Relaxed structures: amorphous As27In15S58

A learned potential made each cell by melting and quenching, and DFT then relaxed it at 0 K.

A cell of the glass, with its volume free (As27In15S58), relaxed in r2SCAN+rVV10:
100
Lattice="13.5568 0 0 0 13.5568 0 0 0 13.5568" pbc="T T T"
S 2.877 8.544 0.009
S 6.733 12.887 0.076
S 0.23 6.555 0.156
S 7.366 2.822 0.527
As 1.199 9.897 0.488
S 10.016 0.749 0.62
As 0.489 4.35 0.585
S 8.121 10.186 0.835
S 4.426 1.38 0.913
S 8.685 6.45 1.092
S 13.528 0.643 1.236
As 10.219 10.96 1.249
S 11.878 4.214 1.298
As 6.431 6.002 1.265
S 11.125 9.05 1.886
S 3.161 5.828 2.11
S 5.995 7.913 2.412
In 11.694 1.562 2.612
In 8.68 8.424 2.729
S 1.664 10.06 2.75
As 1.571 4.427 2.862
In 5.784 2.455 2.993
S 6.641 4.818 3.179
As 13.384 11.18 3.446
S 7.157 0.324 3.564
S 9.722 2.846 3.605
As 0.683 6.639 3.589
S 4.135 12.438 3.747
In 4.555 6.392 4.112
S 11.924 6.461 4.197
S 10.991 13.164 4.43
S 8.612 10.381 4.492
S 3.869 2.747 4.56
S 1.03 12.836 4.628
S 13.215 2.569 4.653
As 6.06 12.423 4.879
In 11.332 4.147 5.007
S 8.576 7.147 5.071
S 12.928 9.837 5.195
As 2.769 11.367 5.205
S 4.147 8.641 5.253
In 9.089 1.094 5.432
S 1.777 6.07 5.507
S 7.307 3 5.839
In 10.825 11.003 5.847
In 12.739 0.581 6.211
As 7.925 9.011 6.198
S 5.23 5.523 6.402
As 2.279 8.168 6.424
As 4.966 3.254 6.464
In 11.241 7.266 6.543
S 5.141 0.301 6.638
In 7.831 5.263 6.811
S 8.306 12.69 6.912
S 10.393 4.942 7.195
S 10.734 1.754 7.52
S 9.853 9.225 7.471
As 3.564 12.338 7.52
S 1.199 1.182 7.794
S 2.722 4.252 7.84
S 12.065 12.194 7.854
As 6.91 0.354 8.143
S 13.138 7.284 8.146
S 5.09 10.762 8.06
As 0.68 3.453 8.175
S 3.187 7.478 8.396
S 1.372 10.478 8.477
S 7.496 7 8.605
As 10.562 13.545 8.936
S 6.16 3.777 9.323
As 13.07 9.228 9.251
As 5.991 12.108 9.692
As 2.684 9.17 9.824
In 3.679 3.579 10.055
As 6.288 5.862 10.116
S 7.904 11.034 10.063
In 0.947 0.889 10.308
S 0.873 3.488 10.423
As 9.935 6.229 10.381
S 11.904 1.086 10.552
S 0.785 8.449 10.934
S 3.481 1.166 11.03
S 8.536 1.322 11.159
S 10.244 8.243 11.372
S 11.523 5.03 11.486
S 8.067 5.542 11.586
S 0.647 12.28 11.636
S 3.86 11.348 12.017
In 8.556 12.476 12.018
S 5.766 8.49 12.063
S 3.926 4.288 12.47
S 10.789 11.272 12.535
In 8.164 8.164 12.725
As 6.148 1.315 12.837
As 9.344 2.512 12.934
In 12.134 13.466 12.859
As 2.908 2.391 12.983
As 2.214 12.15 13.3
As 11.56 6.12 13.472
As 4.762 9.872 13.532

A cell of the glass, with its volume free (As27In15S58), relaxed in r2SCAN+rVV10:
100
Lattice="13.6204 0 0 0 13.6204 0 0 0 13.6204" pbc="T T T"
S 10.183 4.302 0.029
As 7.203 7.263 0.17
As 11.772 10.681 0.364
S 1.344 11.996 0.382
S 6.238 5.309 0.495
In 11.27 6.492 0.508
S 10.173 12.268 0.686
As 3.428 11.151 0.921
As 5.448 1.027 1.45
S 13.514 6.412 1.561
As 7.647 10.248 1.754
S 6.178 8.47 1.872
As 9.191 4.291 2.004
S 9.459 6.526 2.398
S 12.15 10.182 2.473
S 3.63 0.219 2.646
S 13.227 0.762 2.569
As 2.756 3.773 2.72
S 2.554 10.015 2.713
In 0.302 11.883 2.816
S 6.343 11.683 2.928
S 8.792 0.574 3.037
S 3.31 5.918 3.178
S 11.108 3.813 3.332
S 8.988 9.803 3.553
S 6.755 5.28 3.916
In 11.081 1.319 4.028
S 4.493 3.051 4.066
In 4.567 10.286 4.116
S 0.987 3.611 4.179
In 7.696 7.598 4.174
As 0.977 1.375 4.343
As 7.811 2.067 4.496
As 12.761 7.546 4.484
In 8.298 12.137 4.776
As 4.769 5.222 4.851
S 11.03 12.535 4.941
S 1.284 8.116 5.067
In 4.213 0.505 5.163
S 0.858 11.964 5.256
S 5.642 8.449 5.391
S 6.741 0.497 5.679
In 10.443 4.578 5.748
S 12.734 5.763 5.897
S 13.012 1.484 5.994
S 11.97 9.123 5.987
S 9.49 2.198 6.057
S 9.195 6.788 6.111
S 4.302 11.724 6.085
As 12.724 12.783 6.423
As 0.588 9.309 6.831
S 2.398 5.397 7.061
S 8.272 10.97 7.096
S 2.909 1.308 7.165
In 5.895 10.094 7.402
S 3.269 8.897 7.564
In 11.432 7.153 7.762
S 6.735 3.834 7.993
As 4.019 6.694 7.981
In 8.277 5.76 8.32
S 10.65 4.795 8.4
As 3.619 13.351 8.601
S 0.217 7.763 8.652
S 6.681 7.81 8.7
S 1.914 11.821 8.739
As 1.076 5.569 8.85
S 10.671 0.138 9.115
S 6.61 0.62 9.133
In 8.507 12.5 9.094
As 8.001 2.457 9.227
S 10.372 8.851 9.267
As 3.106 10.054 9.627
S 5.205 10.815 9.743
As 0.721 1.075 10.031
S 4.215 4.513 10.288
As 3.031 6.421 10.261
S 0.549 3.176 10.617
As 7.679 8.356 10.65
S 3.008 0.648 10.751
As 11.595 12.496 10.778
S 8.497 6.233 10.925
In 11.926 8.521 11.096
S 0.249 10.083 11.201
S 8.405 11.544 11.392
S 7.425 2.863 11.452
In 5.506 1.133 11.554
In 6.21 5.156 11.597
S 13.025 0.357 11.752
S 12.738 6.202 11.805
S 5.818 7.913 12.007
As 9.695 13.184 12.284
As 0.754 3.296 12.995
S 3.15 9.532 12.961
S 2.232 5.005 13.061
As 0.858 6.783 13.2
As 2.34 1.474 13.33
S 10.526 8.856 13.261
As 0.905 9.756 13.265
S 4.28 2.525 13.543
S 5.964 13.167 13.485

A cell of the glass, with its volume free (As27In15S58), relaxed in r2SCAN+rVV10:
100
Lattice="13.6921 0 0 0 13.6921 0 0 0 13.6921" pbc="T T T"
S 10.854 9.667 0.16
S 11.449 4.748 0.414
S 8.791 7.046 0.636
As 3.269 7.997 0.915
S 13.265 11.458 1.265
S 11.582 1.815 1.466
S 8.625 3.829 1.62
S 2.553 10.099 1.579
As 8.594 0.477 1.681
S 10.049 12.398 1.848
S 5.219 8.189 1.98
S 12.82 7.432 2.207
As 5.172 13.589 2.215
S 4.465 2.096 2.258
In 5.184 5.669 2.274
As 10.821 3.708 2.389
In 10.391 8.397 2.412
S 2.774 5.301 2.685
In 0.194 9.647 2.933
S 8.111 9.895 2.932
As 2.049 12.918 3.229
As 12.207 0.63 3.296
S 7.106 13.631 3.376
As 9.451 11.507 3.835
S 13.659 2.286 3.908
S 11.361 10.163 4.1
S 4.141 12.831 4.089
S 6.291 4.437 4.21
As 4.784 2.7 4.41
S 9.642 6.935 4.449
S 10.402 1.18 4.517
As 2.664 4.071 4.533
S 1.683 8.071 4.494
As 1.705 1.181 4.722
S 1.287 11.337 4.71
As 3.079 9.802 4.836
In 7.879 8.63 5.104
S 5.552 7.917 5.59
S 13.112 6.094 5.966
In 11.287 8.008 6.08
S 6.061 11.356 6.193
S 3.158 5.136 6.455
In 11.461 1.701 6.748
S 10.525 4.109 6.795
In 5.594 5.058 6.798
S 12.685 12.85 6.806
As 0.966 7.476 6.877
As 0.973 0.361 6.956
S 13.319 9.341 7
S 8.914 9.727 7.11
S 3.172 9.812 7.12
S 6.404 2.643 7.232
As 8.027 11.826 7.178
As 5.397 9.436 7.297
S 0.076 2.357 7.419
S 7.581 6.031 8.046
S 9.628 0.868 8.236
In 8.576 3.389 8.156
In 12.066 5.367 8.384
S 10.473 7.356 8.406
S 3.419 1.46 8.61
As 13.466 12.028 8.878
As 3.887 12.954 8.891
S 0.285 6.731 9.429
In 12.359 8.642 9.457
As 6.968 11.445 9.473
In 5.633 2.564 9.72
S 4.838 5.047 9.69
S 5.955 13.457 9.758
S 13.17 0.398 9.937
S 11.76 11.02 9.893
As 6.816 6.051 10.21
S 6.171 8.232 10.24
S 1.647 3.776 10.303
In 10.21 1.588 10.505
S 11.483 3.819 10.476
S 8.06 3.037 10.631
S 8.734 11.852 10.759
S 2.708 12.579 10.765
In 2.335 1.367 11.031
As 2.667 5.4 11.537
S 11.215 7.12 11.696
In 13.391 3.705 12.02
S 4.559 2.077 12.113
As 12.961 13.35 12.07
S 0.736 9.354 12.248
S 10.829 0.16 12.428
S 3.808 8.435 12.431
As 6.041 8.573 12.524
S 5.84 10.858 12.485
As 9.557 8.406 12.573
As 7.953 11.511 12.92
S 0.508 1.451 12.956
S 0.863 5.578 13.178
As 3.78 3.878 13.269
In 12.961 7.735 13.419
S 7.439 13.673 13.446
As 9.273 4.945 13.459
S 5.674 5.057 13.551
As 1.273 11.092 13.558

A cell of the glass, with its volume free (As27In15S58), relaxed in r2SCAN+rVV10:
100
Lattice="13.65 0 0 0 13.65 0 0 0 13.65" pbc="T T T"
S 9.348 9.309 0.004
S 2.368 4.114 0.433
S 12.003 11.17 0.819
S 12.279 5.113 1.053
S 6.277 3.238 1.191
In 9.402 11.621 1.246
S 3.042 12.6 1.258
As 3.734 5.744 1.395
As 0.991 8.035 1.419
As 4.424 0.741 1.517
As 5.532 9.984 1.535
In 8.181 4.783 1.655
S 9.462 6.936 2.021
S 1.711 9.919 2.111
In 0.663 4.311 2.313
S 7.42 10.578 2.644
S 12.693 8.002 2.735
S 5.24 8.127 2.781
S 0.366 1.869 2.899
S 2.087 6.486 2.862
As 4.066 11.507 2.972
S 10.023 13.152 3.122
S 9.699 3.352 3.233
In 11.169 5.51 3.336
S 5.376 13.405 3.299
In 7.691 8.011 3.382
As 12.834 10.112 3.599
S 6.883 5.372 3.917
S 3.548 3.478 4.035
S 10.575 9.725 4.123
As 9.439 11.626 4.643
S 13.219 4.743 4.673
As 2.76 1.496 4.773
As 12.909 2.412 4.772
As 7.979 3.616 4.752
S 12.633 13.046 5.334
As 1.917 8.918 5.596
S 10.043 6.296 5.677
S 7.77 8.791 5.783
S 13.471 9.656 5.753
As 4.773 3.725 5.994
S 4.8 6.961 5.976
S 2.872 12.218 6.082
S 1.041 2.172 6.224
As 5.569 9.102 6.165
S 6.471 12.22 6.303
As 7.223 0.634 6.467
S 4.245 1.573 6.55
As 10.92 12.307 6.532
As 9.51 4.366 6.689
S 9.764 0.659 6.764
S 1.466 7.115 6.9
As 11.89 7.136 6.953
In 0.784 13.161 7.049
As 2.752 10.442 7.452
S 3.386 4.427 7.6
As 3.507 6.686 7.824
S 7.879 5.233 8.064
S 10.712 8.639 8.114
In 8.314 7.838 8.188
S 12.148 5.398 8.394
S 5.977 9.115 8.404
S 0.775 10.903 8.504
S 6.917 1.039 8.637
In 6.321 11.741 8.738
S 1.611 0.705 9.188
S 8.797 11.602 9.15
In 9.411 0.483 9.302
As 13.229 1.55 9.793
S 11.957 13.331 9.752
S 10.076 2.685 10.314
In 1.998 12.048 10.403
In 8.142 4.241 10.502
As 12.333 6.457 10.46
S 4.646 12.551 10.46
S 0.643 7.511 10.609
S 3.236 4.291 10.73
S 6.083 6.178 10.66
S 8.847 7.868 10.73
S 11.668 10.183 11.224
S 6.149 2.804 11.28
S 13.17 4.507 11.322
S 6.392 9.742 11.424
In 9.054 10.521 11.403
S 2.772 9.961 11.669
As 4.93 4.669 12.054
In 1.755 5.807 12.094
As 7.092 7.643 12.132
As 0.454 1.513 12.197
As 4.573 11.041 12.288
In 11.753 12.59 12.268
S 0.747 12.959 12.473
S 9.177 12.812 12.626
In 11.24 3.681 12.748
S 9.099 4.964 12.8
As 7.23 1.976 13.293
S 3.542 7.203 13.347
As 11.625 9.256 13.311
S 12.156 1.388 13.355
S 6.011 0.125 13.588

A cell of the glass, with its volume free (As27In15S58), relaxed in r2SCAN+rVV10:
100
Lattice="13.5961 0 0 0 13.5961 0 0 0 13.5961" pbc="T T T"
S 13.275 11.716 0.02
S 11.354 5.876 0.051
S 10.849 9.26 0.404
As 1.849 11.201 0.377
S 7.231 11.119 0.511
S 4.152 1.71 0.667
In 3.663 4.233 0.783
S 8.031 7.233 0.778
In 10.388 1.527 0.904
As 4.985 10.933 0.872
As 13.543 4.292 1.218
S 5.125 8.758 1.39
S 0.725 8.732 1.646
In 9.384 5.279 1.75
In 2.976 7.96 2.395
S 1.245 2.894 2.49
S 7.343 1.4 2.686
As 11.382 11.502 2.793
S 11.097 0.165 2.917
In 4.85 0.79 2.96
S 10.586 3.341 2.978
S 3.591 5.531 2.973
S 4.848 11.894 2.999
S 1.104 13.221 3.004
S 9.262 10.865 3.274
S 7.357 5.073 3.562
S 0.171 6.017 3.55
S 10.312 6.939 3.663
As 2.153 11.363 3.705
In 8.578 13.135 3.852
As 1.724 4.498 4.067
S 6.818 9.294 4.201
In 8.495 2.956 4.509
S 3.267 8.83 4.727
S 0.265 9.998 4.748
S 3.553 1.965 4.8
In 11.743 5.04 4.798
As 8.553 6.385 5.021
As 11.98 11.117 5.239
In 1.312 0.627 5.297
S 13.054 2.822 5.528
As 5.277 8.108 5.456
S 6.604 12.647 5.578
S 9.546 0.864 5.84
S 2.814 12.112 5.77
S 12.593 13.157 6.014
As 7.418 10.397 6.051
S 9.585 4.667 6.184
S 6.805 2.425 6.514
In 1.593 10.213 6.992
As 7.713 0.467 7.097
S 12.484 6.482 7.089
S 5.591 9.615 7.146
In 4.372 2.148 7.23
As 0.767 5.218 7.53
S 2.414 7.923 7.579
S 1.604 1.633 7.71
As 13.289 2.941 7.752
S 6.639 5.995 7.813
S 9.542 8.113 7.954
As 4.485 5.648 8.216
S 12.988 10.278 8.266
S 9.627 11.552 8.265
In 11.774 12.869 8.394
S 4.748 0.143 8.786
As 10.78 6.296 8.81
S 4.377 3.628 9.194
S 2.532 11.242 9.279
S 10.637 1.414 9.38
In 7.279 7.683 9.544
As 10.303 9.753 9.47
S 1.003 5.489 9.703
As 1.897 7.636 9.724
In 2.216 0.132 9.834
As 8.925 0.333 10.222
S 7.593 2.133 10.237
As 0.486 10.768 10.181
S 5.153 8.606 10.443
S 13.341 12.958 10.375
As 4.062 6.689 10.502
S 11.688 7.28 10.541
As 5.581 1.167 10.727
S 8.534 9.575 10.889
S 8.089 5.905 11.265
S 6.321 12.663 11.298
S 2.237 2.13 11.394
As 10.99 4.079 12.347
In 9.725 7.686 12.351
S 2.349 9.598 12.472
As 12.371 9.927 12.549
S 2.82 12.733 12.465
S 9.472 13.319 12.78
As 6.483 6.463 12.867
As 0.636 8.24 13.049
As 2.043 1.051 13.323
S 12.488 2.527 13.338
As 7.217 13.239 13.297
S 9.063 3.406 13.377
S 1.515 4.974 13.358
S 5.981 4.376 13.514

A cell of the glass, with its volume free (As27In15S58), relaxed in r2SCAN+rVV10:
100
Lattice="13.5955 0 0 0 13.5955 0 0 0 13.5955" pbc="T T T"
As 5.532 2.097 0.001
In 0.836 1.493 0.114
S 5.856 11.647 0.054
S 4.326 5.976 0.268
S 12.068 0.907 0.541
S 8.232 6.822 0.464
S 7.403 3.386 0.682
In 3.262 11.83 0.763
As 3.14 3.928 0.917
As 13.246 10.498 0.925
In 9.901 9.201 1.149
S 11.437 7.087 1.195
As 9.817 5.444 1.284
S 0.837 12.165 1.609
S 8.78 0.226 1.731
In 6.385 5.742 1.825
In 3.242 7.675 1.959
S 5.533 1.013 2.12
S 2.07 1.866 2.341
S 11.612 10.662 2.328
In 6.99 12.156 2.336
S 7.88 9.762 2.41
As 7.619 1.94 2.528
S 12.844 3.993 2.828
S 2.527 5.072 2.758
S 1.045 8.366 3.035
S 4.216 11.183 3.008
In 12.986 6.456 3.135
S 5.355 7.762 3.339
As 1.227 3.37 3.746
S 6.099 4.521 3.995
S 10.884 0.462 4.515
S 9.99 3.719 4.463
As 2.686 11.24 4.661
S 8.526 7.161 4.808
S 0.662 0.506 4.872
S 6.943 11.922 4.919
As 4.981 6.225 4.974
In 8.111 9.632 4.951
As 12.671 12.555 5.066
S 10.44 10.602 5.347
S 12.127 7.291 5.374
As 11.569 2.491 5.517
S 7.484 1.647 5.722
In 1.068 8.29 5.763
S 1.321 5.738 5.915
S 3.3 9.43 5.857
S 3.815 12.818 5.908
In 8.944 13.074 5.865
S 3.726 2.683 6.122
As 8.677 3.542 6.319
As 7.062 6.658 6.394
As 12.722 5.366 6.5
In 1.946 0.984 6.958
S 6.637 8.827 7.129
S 12.635 12.348 7.282
S 10.36 2.502 7.449
In 5.654 1.945 7.473
As 10.903 10.796 7.558
In 2.664 4.409 7.686
S 0.603 2.917 7.968
S 9.99 6.345 8.082
S 0.089 8.735 8.071
As 3.97 11.892 8.054
S 9.252 12.197 8.148
S 4.546 5.796 8.541
S 5.717 13.316 8.618
As 12.263 6.331 8.85
As 8.131 8.991 8.966
S 2.293 13.134 8.985
S 6.916 3.296 9.117
As 1.892 9.31 9.26
S 1.237 5.751 9.612
S 3.634 2.756 10.04
As 9.164 5.837 10.131
S 7.348 7.227 10.125
S 7.034 10.599 10.091
S 11.907 4.261 10.155
As 5.278 4.417 10.175
In 0.941 3.33 10.518
S 12.348 10.562 10.472
As 2.301 7.299 10.84
In 4.476 0.284 10.865
As 5.216 9.549 10.875
S 3.855 11.313 10.895
S 0.136 0.997 11.187
S 10.536 7.197 11.341
As 0.754 10.121 11.369
S 10.408 13.24 11.374
As 11.591 1.434 12.015
S 6.603 0.963 12.075
As 11.921 5.557 12.077
S 0.52 7.949 12.119
As 11.441 11.491 12.344
S 9.602 10.279 12.537
S 3.163 0.464 13.146
S 1.237 4.009 13.138
S 10.409 4.206 13.083
As 5.65 9.438 13.366
S 3.351 9.334 13.587
